Relaxed point defects in Ni6Si2Ge (P-62m)

Each is one defect in a periodic cell, named by the atoms that it adds and removes. Nearby atoms may have rearranged, and its site needn't be the most stable one. Unless it was free, the lattice is the bulk crystal's, which may come from another functional.

One interstitial H atom (Ge6HNi36Si12), relaxed in r2SCAN with the lattice free:
55
Lattice="-3.2068 5.5495 5.6177 -3.2097 -5.5514 5.6178 -0.0006 -0.0003 16.8529" pbc="T T T"
Ge -0.046 -0.005 1.41
Ni -0.969 -1.637 2.824
Ni -0.963 1.643 2.816
Ni -2.021 -3.445 4.213
Ge -0.022 0.012 4.22
Ni -2.003 3.461 4.226
Ni -0.968 -1.63 5.604
Ni -0.965 1.64 5.63
Ni -2.035 -3.419 7.027
Ni -2.445 0 7.026
Ge -0.025 -0.007 7.029
Ni -2.017 3.457 7.023
Si -3.231 -1.843 8.434
Ni -0.97 -1.63 8.449
Ni -4.542 0.007 8.429
Ni -0.964 1.641 8.426
Si -3.224 1.855 8.398
Ni -2.017 -3.447 9.844
Ni -2.44 0.004 9.824
Ge -0.007 0.011 9.835
Si -3.193 1.901 11.096
Si -3.218 -1.857 11.226
Ni -0.957 -1.634 11.233
Ni -4.529 0.018 11.22
Ni -0.961 1.643 11.234
Ni -2.015 -3.443 12.649
Ni -2.428 -0.022 12.641
Ge -0.011 0.005 12.642
H -3.977 0.669 12.64
Ni -2.057 3.412 12.646
Ni -0.963 1.638 14.05
Si -3.213 -1.856 14.058
Ni -0.958 -1.633 14.051
Ni -4.528 0.024 14.061
Si -3.193 1.9 14.191
Ni -5.186 -2.062 15.426
Ni -2.008 -3.447 15.451
Ni -2.448 -0.002 15.468
Ge -0.022 0.003 15.453
Si -3.234 -1.847 16.875
Ni -0.972 -1.637 16.852
Ni -4.547 0.002 16.873
Ni -0.964 1.64 16.859
Si -3.225 1.853 16.897
Ni -2.017 -3.44 18.259
Ni -2.451 0 18.268
Ni -2.009 3.453 18.266
Si -3.233 -1.848 19.656
Ni -4.543 0.001 19.651
Si -3.225 1.853 19.674
Ni -5.186 -2.07 21.092
Ni -2.454 0.006 21.069
Si -3.226 -1.843 22.479
Ni -4.538 0.012 22.486
Si -3.223 1.857 22.469
